Relaxed structures: Cmce KO(111) on P2/c ScNbO4(010)

2 cells of KO(111) on 3 of ScNbO4(010), with [1-10] along [100]; the film is strained by +0.4% and −4.8% in the plane and +1.9% along its normal. The learned potential PET-MAD placed the film on the substrate, for up to three pairs of terminations. DFT then relaxed up to 6 Å on each side of the interface, with the rest of the substrate held and the rest of the film rigid, and the same atoms of each slab alone.

The interface (40 K, 24 Nb, 136 O and 24 Sc atoms), relaxed in r2SCAN+rVV10:
224
Lattice="4.8177 0 0 0.305 15.2636 0 0 0 56" pbc="T T F"
O 3.614 2.811 7.068
O 1.344 4.837 7.067
O 3.716 7.899 7.068
O 1.446 9.924 7.067
O 3.817 12.987 7.068
O 1.547 15.012 7.067
Sc 4.837 1.281 7.721
Sc 4.939 6.369 7.721
Sc 5.041 11.457 7.721
Nb 2.477 3.823 8.129
Nb 2.579 8.911 8.129
Nb 2.681 13.999 8.129
O 3.496 0.254 8.704
O 1.362 2.305 8.708
O 3.597 5.342 8.704
O 1.464 7.393 8.708
O 3.699 10.43 8.704
O 1.565 12.48 8.708
O 3.542 2.808 9.841
O 1.423 4.832 9.841
O 3.644 7.896 9.841
O 1.524 9.92 9.841
O 3.745 12.984 9.841
O 1.626 15.008 9.841
Nb 2.436 1.275 10.348
Nb 2.538 6.363 10.348
Nb 2.639 11.451 10.348
Sc 0.078 3.816 11.036
Sc 0.18 8.904 11.036
Sc 0.281 13.991 11.036
O 3.683 0.456 11.476
O 1.183 2.088 11.477
O 3.785 5.544 11.476
O 1.284 7.176 11.477
O 3.887 10.631 11.476
O 1.386 12.264 11.477
O 3.739 3.017 12.729
O 1.231 4.614 12.729
O 3.841 8.105 12.729
O 1.333 9.702 12.729
O 3.942 13.193 12.729
O 1.435 14.79 12.729
Sc 0.025 1.272 13.124
Sc 0.127 6.36 13.124
Sc 0.229 11.448 13.124
Nb 2.485 3.816 13.88
Nb 2.587 8.904 13.88
Nb 2.688 13.992 13.88
O 3.47 0.313 14.327
O 1.399 2.231 14.327
O 3.571 5.401 14.327
O 1.5 7.319 14.327
O 3.673 10.489 14.327
O 1.602 12.407 14.327
O 3.521 2.857 15.519
O 1.45 4.775 15.519
O 3.622 7.944 15.519
O 1.551 9.863 15.519
O 3.724 13.032 15.519
O 1.653 14.951 15.519
Nb 2.434 1.272 15.966
Nb 2.536 6.36 15.966
Nb 2.638 11.448 15.966
Sc 0.076 3.816 16.722
Sc 0.178 8.904 16.722
Sc 0.28 13.992 16.722
O 3.688 0.473 17.116
O 1.181 2.071 17.116
O 3.79 5.561 17.116
O 1.282 7.158 17.116
O 3.891 10.649 17.116
O 1.384 12.246 17.116
O 3.739 3.017 18.402
O 1.231 4.614 18.402
O 3.841 8.105 18.402
O 1.333 9.702 18.402
O 3.942 13.193 18.402
O 1.435 14.79 18.402
Sc 0.025 1.272 18.797
Sc 0.127 6.36 18.797
Sc 0.229 11.448 18.797
Nb 2.485 3.816 19.553
Nb 2.587 8.904 19.553
Nb 2.688 13.992 19.553
O 3.47 0.313 20
O 1.399 2.231 20
O 3.571 5.401 20
O 1.5 7.319 20
O 3.673 10.489 20
O 1.602 12.407 20
O 3.521 2.857 21.191
O 1.45 4.775 21.191
O 3.622 7.944 21.191
O 1.551 9.863 21.191
O 3.724 13.032 21.191
O 1.653 14.951 21.191
Nb 2.434 1.272 21.638
Nb 2.536 6.36 21.638
Nb 2.638 11.448 21.638
Sc 0.076 3.816 22.394
Sc 0.178 8.904 22.394
Sc 0.28 13.992 22.394
O 3.688 0.473 22.789
O 1.181 2.071 22.789
O 3.79 5.561 22.789
O 1.282 7.158 22.789
O 3.891 10.649 22.789
O 1.384 12.246 22.789
O 3.768 3.001 24.021
O 1.277 4.653 24.028
O 3.891 13.148 24.021
O 1.427 14.824 24.009
O 3.847 8.124 24.116
O 1.311 9.685 24.109
Sc 0.043 1.282 24.485
Sc 0.176 6.392 24.479
Sc 4.982 11.411 24.485
Nb 2.653 13.973 25.145
Nb 2.535 3.859 25.151
Nb 2.577 8.902 25.263
O 1.422 2.322 25.648
O 3.55 0.18 25.662
O 3.734 5.327 25.694
O 1.589 7.276 25.684
O 3.538 10.544 25.685
O 1.367 12.558 25.699
O 3.647 2.742 26.727
O 1.615 15.113 26.712
O 1.562 4.804 26.798
O 3.549 12.998 26.795
O 1.386 9.885 26.926
O 3.7 7.965 26.966
Nb 2.471 1.293 27.311
Nb 2.663 6.357 27.404
Nb 2.428 11.472 27.39
Sc 5.03 14.021 27.546
Sc 0.16 3.812 27.7
Sc 4.955 8.953 28.245
O 3.572 0.254 28.397
O 1.396 2.301 28.441
O 1.276 12.523 28.444
O 3.787 5.281 28.481
O 1.485 7.235 28.468
O 3.59 10.615 28.497
O 4.98 8.951 30.2
K 2.544 8.313 30.719
K 2.449 0.932 30.801
K 4.345 11.996 30.755
K 3.988 4.23 31.24
O 4.838 1.755 31.524
O 4.867 9.461 31.555
O 2.808 13.845 31.964
O 1.732 5.074 32.243
O 2.619 6.278 32.221
O 2.11 12.549 32.205
K 0.189 6.997 32.644
K 0.394 14.67 32.634
O 3.954 1.954 32.721
K 1.537 2.791 33.411
K 1.642 10.518 33.371
K 2.707 13.448 34.58
K 2.533 5.644 34.68
K 3.929 1.377 35.281
O 4.924 6.562 35.364
K 4.061 8.963 35.381
O 5.098 14.144 35.384
O 2.574 11.051 35.842
O 1.538 2.22 36.028
O 2.419 3.426 35.95
O 1.691 9.851 36.028
K 4.859 4.259 36.622
O 4.038 6.725 36.567
K 5.011 11.89 36.622
O 4.191 14.357 36.567
K 1.618 7.57 37.314
K 1.771 15.202 37.314
K 2.363 2.948 38.527
K 2.515 10.58 38.527
K 3.94 6.255 39.219
K 4.093 13.887 39.219
O 4.763 3.787 39.277
O 4.915 11.418 39.277
O 2.291 0.662 39.814
O 2.443 8.294 39.814
O 1.524 7.119 39.943
O 1.676 14.751 39.943
K 4.692 1.526 40.538
O 3.871 3.993 40.482
K 4.844 9.158 40.538
O 4.023 11.625 40.482
K 1.451 4.838 41.23
K 1.604 12.47 41.23
K 2.195 0.216 42.442
K 2.348 7.848 42.442
K 3.773 3.523 43.134
K 3.925 11.155 43.134
O 4.595 1.054 43.193
O 4.748 8.686 43.193
O 2.276 5.562 43.729
O 2.428 13.194 43.729
O 1.356 4.387 43.859
O 1.509 12.018 43.859
O 3.702 1.261 44.387
O 3.855 8.892 44.387
K 4.691 6.422 44.455
K 4.844 14.053 44.455
K 1.28 2.084 45.131
K 1.432 9.715 45.131
K 2.226 5.039 46.34
K 2.378 12.671 46.34
K 3.597 0.751 47.022
K 3.75 8.383 47.022
O 4.613 5.871 47.112
O 4.766 13.503 47.112
O 2.056 2.781 47.606
O 2.208 10.413 47.606
O 1.197 1.556 47.718
O 1.349 9.187 47.718
O 3.753 6.109 48.331
O 3.905 13.741 48.331
K 4.519 3.598 48.434
K 4.672 11.23 48.434
K 1.342 6.931 48.937
K 1.494 14.563 48.937

The strained slab of Cmce KO(111) alone (40 K and 40 O atoms), relaxed in r2SCAN+rVV10:
80
Lattice="4.8177 0 0 0.305 15.2636 0 0 0 32" pbc="T T F"
K 2.489 0.886 6.941
K 2.643 8.517 6.94
K 4.149 4.225 7.447
K 4.301 11.857 7.446
O 0.084 1.701 7.561
O 0.237 9.333 7.56
O 2.645 6.264 8.149
O 2.795 13.896 8.147
O 1.788 5.037 8.251
O 1.94 12.667 8.251
O 4.01 1.951 8.752
O 4.163 9.582 8.75
K 0.243 7.069 8.867
K 0.393 14.7 8.865
K 1.594 2.791 9.538
K 1.748 10.422 9.538
K 2.561 5.718 10.738
K 2.713 13.351 10.737
K 3.948 1.38 11.422
K 4.1 9.012 11.421
O 0.134 6.536 11.49
O 0.286 14.168 11.489
O 2.434 3.44 12.022
O 2.587 11.073 12.022
O 1.563 2.226 12.148
O 1.716 9.858 12.148
K 4.883 4.265 12.742
O 4.063 6.732 12.687
K 5.036 11.897 12.742
O 4.215 14.363 12.687
K 1.643 7.577 13.434
K 1.795 15.209 13.434
K 2.387 2.954 14.647
K 2.54 10.586 14.647
K 3.965 6.261 15.339
K 4.117 13.893 15.339
O 4.787 3.793 15.397
O 4.94 11.425 15.397
O 2.315 0.669 15.934
O 2.468 8.301 15.934
O 1.548 7.125 16.063
O 1.701 14.757 16.063
O 3.896 3.999 16.602
O 4.048 11.631 16.602
K 4.716 1.532 16.658
K 4.869 9.164 16.658
K 1.476 4.844 17.35
K 1.628 12.476 17.35
K 2.22 0.222 18.562
K 2.372 7.854 18.562
O 4.62 1.06 19.313
K 3.797 3.529 19.254
O 4.772 8.692 19.313
K 3.95 11.161 19.254
O 2.3 5.568 19.849
O 2.453 13.2 19.849
O 1.381 4.393 19.979
O 1.533 12.025 19.979
O 3.727 1.267 20.507
O 3.88 8.899 20.507
K 4.716 6.428 20.575
K 4.868 14.06 20.575
K 1.304 2.09 21.251
K 1.457 9.722 21.251
K 2.25 5.045 22.46
K 2.403 12.677 22.46
K 3.622 0.757 23.142
K 3.774 8.389 23.142
O 4.638 5.878 23.232
O 4.79 13.509 23.232
O 2.08 2.788 23.726
O 2.233 10.419 23.726
O 1.221 1.562 23.838
O 1.374 9.194 23.838
O 3.777 6.115 24.451
O 3.93 13.747 24.451
K 4.544 3.604 24.554
K 4.696 11.236 24.554
K 1.366 6.937 25.057
K 1.519 14.569 25.057
